Relaxed point defects in Ca3Sn2O7 (Cmc21)

Each is one defect in a periodic cell, named by the atoms that it adds and removes. Nearby atoms may have rearranged, and its site needn't be the most stable one. Unless it was free, the lattice is the bulk crystal's, which may come from another functional.

One interstitial H atom (Ca24HO56Sn16, charge +1), loosely relaxed in r2SCAN+rVV10:
97
Lattice="0 0 11.4101 9.8086 2.7712 5.705 0 11.0846 5.705" pbc="T T T"
Ca 3.79 1.158 2.388
O 0.005 4.763 2.63
H 3.936 2.746 4.103
O 2.479 5.753 4.071
O 1.457 3.09 4.584
Ca 3.738 4.298 5.635
Sn 1.937 1.404 5.678
O 3.909 1.984 5.712
Sn 7.834 4.159 5.71
Sn 1.941 6.951 5.703
O 5.885 4.684 5.949
O 3.918 7.399 5.925
O 2.329 10.786 6.821
O 7.431 2.49 6.853
O 2.282 5.347 6.949
O 1.546 2.497 7.402
O 8.282 5.262 7.426
O 1.511 8.045 7.415
Ca 3.753 1.437 8.184
Ca 6.073 9.71 8.234
Ca 6.072 4.229 8.264
Ca 3.729 7.011 8.271
Sn 1.931 4.171 8.579
Sn 7.843 6.941 8.568
Sn 1.924 9.708 8.556
O 3.917 3.684 8.667
O 3.916 9.29 8.718
O 5.863 6.472 8.766
O 5.89 11.948 8.765
Ca 9.806 4.225 8.874
O 7.427 3.046 9.72
O 7.452 8.608 9.718
O 2.317 11.401 9.677
O 2.398 5.804 9.767
O 1.535 3.09 10.287
O 8.246 5.831 10.275
O 1.551 8.591 10.267
O 8.279 11.383 10.263
Ca 3.76 4.117 11.031
Ca 6.045 6.883 11.1
Ca 3.759 9.663 11.062
Ca 6.065 12.432 11.072
O 9.793 3.567 11.203
O 0.018 6.338 11.216
O 9.808 9.126 11.167
Sn 1.952 1.398 11.393
Sn 7.832 4.144 11.412
Sn 1.982 6.905 11.441
Sn 7.838 9.703 11.412
O 3.929 1.882 11.597
O 5.858 4.637 11.618
O 3.934 7.444 11.62
O 5.871 10.205 11.612
Ca 9.808 12.415 11.716
Ca 9.753 6.872 11.754
O 7.41 2.485 12.572
O 7.442 8.023 12.567
O 2.424 10.848 12.55
O 2.525 5.238 12.675
O 1.565 2.486 13.138
O 8.246 5.243 13.13
O 1.542 8.023 13.128
O 8.269 10.79 13.12
Ca 6.056 4.174 13.933
Ca 6.048 9.752 13.932
Ca 3.75 7.013 13.963
O 0.004 10.283 14.022
O 9.784 13.053 14.042
O 9.778 7.498 14.08
Sn 1.97 9.732 14.243
Sn 7.829 12.475 14.248
Sn 1.935 4.141 14.313
Sn 7.814 6.927 14.273
O 5.861 11.987 14.445
O 5.851 6.398 14.474
O 3.93 9.238 14.474
Ca 9.801 4.234 14.566
Ca 9.801 9.775 14.586
O 3.954 3.374 14.721
O 7.426 3.061 15.417
O 7.409 8.593 15.428
O 2.351 11.414 15.384
O 8.254 5.835 15.98
O 1.539 8.608 15.951
O 8.269 11.361 15.957
Ca 6.049 6.908 16.801
Ca 3.757 9.646 16.786
Ca 6.053 12.429 16.766
O 9.8 3.6 16.893
Sn 7.84 9.693 17.112
O 5.869 10.199 17.333
Ca 9.77 6.838 17.44
Ca 9.798 12.375 17.415
O 7.452 8.028 18.273
O 8.277 10.803 18.81
Sn 7.844 12.477 19.96
Ca 9.777 9.806 20.276

One interstitial H atom (Ca24HO56Sn16, charge -1), loosely relaxed in r2SCAN+rVV10:
97
Lattice="0 0 11.4101 9.8086 2.7712 5.705 0 11.0846 5.705" pbc="T T T"
Ca 3.775 1.453 2.54
O 1.524 3.059 4.568
O 5.975 4.292 5.263
O 0.032 0.811 5.484
Ca 3.764 4.166 5.454
Sn 7.923 4.111 5.645
Sn 1.988 1.388 5.703
Sn 1.96 6.952 5.707
O 3.898 7.511 5.818
O 3.939 1.919 5.929
Ca 0.024 9.614 6.045
Ca 0.039 4.12 6.069
O 7.475 2.492 6.848
O 2.207 5.234 6.831
H 4.822 5.465 6.944
O 2.427 10.811 6.877
O 1.56 2.48 7.429
O 8.117 5.259 7.385
O 1.534 8.049 7.418
Ca 3.772 1.418 8.224
Ca 6.007 4.24 8.208
Ca 3.852 6.918 8.185
O 9.778 7.478 8.341
Ca 6.064 9.793 8.257
O 0.005 4.748 8.407
O 0.033 10.302 8.37
Sn 1.976 4.164 8.582
Sn 7.807 6.953 8.611
Sn 2.008 9.709 8.564
O 3.925 3.62 8.832
O 3.969 9.191 8.767
Ca 0.035 1.425 8.86
Ca 9.748 4.268 8.886
Ca 0.016 7.022 8.887
O 5.906 6.427 9.01
O 7.461 3.112 9.697
O 2.4 5.851 9.704
O 7.465 8.66 9.717
O 2.443 11.36 9.734
O 1.543 3.069 10.294
O 8.318 5.841 10.305
O 1.562 8.605 10.276
O 8.287 11.411 10.275
Ca 3.795 4.139 11.13
Ca 3.793 9.638 11.091
Ca 6.047 12.527 11.061
O 0.066 0.797 11.237
Ca 6.084 6.838 11.237
O 9.8 9.165 11.198
Sn 2.003 1.393 11.423
Sn 1.982 6.918 11.414
Sn 7.844 9.737 11.416
Sn 7.868 4.155 11.453
O 3.951 1.909 11.646
O 5.887 10.266 11.619
Ca 0.018 4.094 11.736
O 5.906 4.592 11.736
O 3.952 7.399 11.661
Ca 0.005 9.629 11.694
O 7.575 2.402 12.486
O 2.329 5.231 12.557
O 7.461 8.084 12.605
O 2.438 10.809 12.562
O 1.505 2.473 13.135
O 8.315 5.291 13.131
O 1.579 7.998 13.131
O 8.296 10.828 13.131
Ca 6.083 9.766 13.941
Ca 3.764 6.973 13.981
O 0.086 10.243 13.974
Ca 6.072 4.191 14.163
Sn 2.01 9.702 14.248
Sn 1.953 4.155 14.278
Sn 7.858 6.956 14.301
Sn 7.865 12.505 14.274
O 3.905 3.678 14.466
O 5.892 6.469 14.461
O 3.97 9.22 14.451
O 5.897 12.008 14.473
Ca 0.029 6.984 14.589
O 7.793 3.09 15.265
O 2.326 5.845 15.409
O 7.43 8.624 15.435
O 2.408 11.378 15.427
O 8.31 5.857 15.999
O 1.531 8.627 15.96
O 8.284 11.366 15.965
Ca 3.797 9.704 16.768
Ca 6.063 12.486 16.785
Ca 5.995 6.69 16.869
O 9.805 9.127 16.915
Sn 7.824 9.682 17.129
O 5.89 10.278 17.356
O 7.34 8.022 18.302
O 8.302 10.75 18.845
Sn 7.924 12.459 19.935
O 5.922 12.079 20.166

One interstitial H atom (Ca24HO56Sn16, atomic moments summing to 0.7 μB), loosely relaxed in r2SCAN+rVV10:
97
Lattice="0 0 11.4101 9.8086 2.7712 5.705 0 11.0846 5.705" pbc="T T T"
Ca 3.735 1.425 2.55
O 1.503 3.072 4.583
Ca 3.734 4.117 5.426
Sn 1.943 1.391 5.722
Sn 7.803 4.162 5.713
Sn 1.946 6.938 5.718
O 3.911 1.872 5.941
O 5.848 4.678 5.939
O 3.909 7.445 5.93
O 7.404 2.493 6.868
O 2.339 5.271 6.878
O 2.358 10.818 6.879
O 1.515 2.486 7.437
O 8.263 5.255 7.426
O 1.509 8.035 7.431
Ca 3.735 6.976 8.244
Ca 6.028 9.733 8.235
Ca 3.739 1.437 8.269
Ca 6.034 4.216 8.253
O 9.801 7.516 8.346
Sn 1.939 4.17 8.571
Sn 7.834 6.943 8.563
Sn 1.943 9.712 8.572
O 3.911 3.681 8.759
O 5.861 6.462 8.76
O 3.908 9.212 8.775
O 5.857 11.954 8.783
Ca 9.797 4.249 8.891
O 7.417 3.069 9.724
O 2.365 5.831 9.734
O 7.433 8.619 9.713
O 2.352 11.38 9.729
O 1.51 3.074 10.287
O 8.268 5.851 10.27
O 1.507 8.612 10.281
O 8.25 11.387 10.283
Ca 3.751 4.139 11.071
Ca 6.028 6.936 11.078
Ca 3.731 9.676 11.095
Ca 6.025 12.43 11.098
O 9.79 3.596 11.201
O 9.789 9.136 11.208
Sn 1.903 1.38 11.418
Sn 7.827 4.175 11.415
Sn 1.948 6.933 11.426
Sn 7.824 9.705 11.421
O 3.9 1.82 11.501
O 5.875 4.722 11.584
O 3.91 7.444 11.629
O 5.855 10.19 11.626
Ca 9.787 6.868 11.746
Ca 9.777 12.388 11.742
O 7.482 2.485 12.557
H 4.894 2.706 12.55
O 2.38 5.261 12.582
O 7.427 8.033 12.571
O 2.325 10.793 12.57
O 1.544 2.483 13.134
O 8.259 5.265 13.13
O 1.511 8.021 13.14
O 8.255 10.807 13.131
Ca 6.002 4.196 13.925
Ca 6.031 9.746 13.948
Ca 3.739 6.981 13.951
O 9.787 7.517 14.066
O 9.788 13.065 14.054
Sn 1.954 4.175 14.286
Sn 7.821 6.939 14.273
Sn 1.94 9.707 14.275
Sn 7.823 12.49 14.268
O 5.855 6.444 14.478
O 3.909 9.221 14.478
O 5.861 11.978 14.48
O 3.897 3.664 14.558
Ca 9.777 4.23 14.58
Ca 9.785 9.787 14.594
O 7.388 3.069 15.424
O 2.35 5.851 15.434
O 7.425 8.613 15.422
O 2.319 11.384 15.421
O 8.251 5.838 15.984
O 1.517 8.622 15.995
O 8.255 11.385 15.984
Ca 6.021 6.906 16.797
Ca 3.737 9.681 16.796
Ca 6.08 12.414 16.802
O 9.764 3.573 16.907
O 9.796 9.124 16.909
Sn 7.832 9.696 17.125
O 5.861 10.183 17.327
Ca 9.781 6.863 17.444
Ca 9.786 12.417 17.453
O 7.44 8.019 18.266
O 8.246 10.797 18.837
O 9.783 13.043 19.78
Sn 7.814 12.483 19.978
Ca 9.779 9.786 20.3
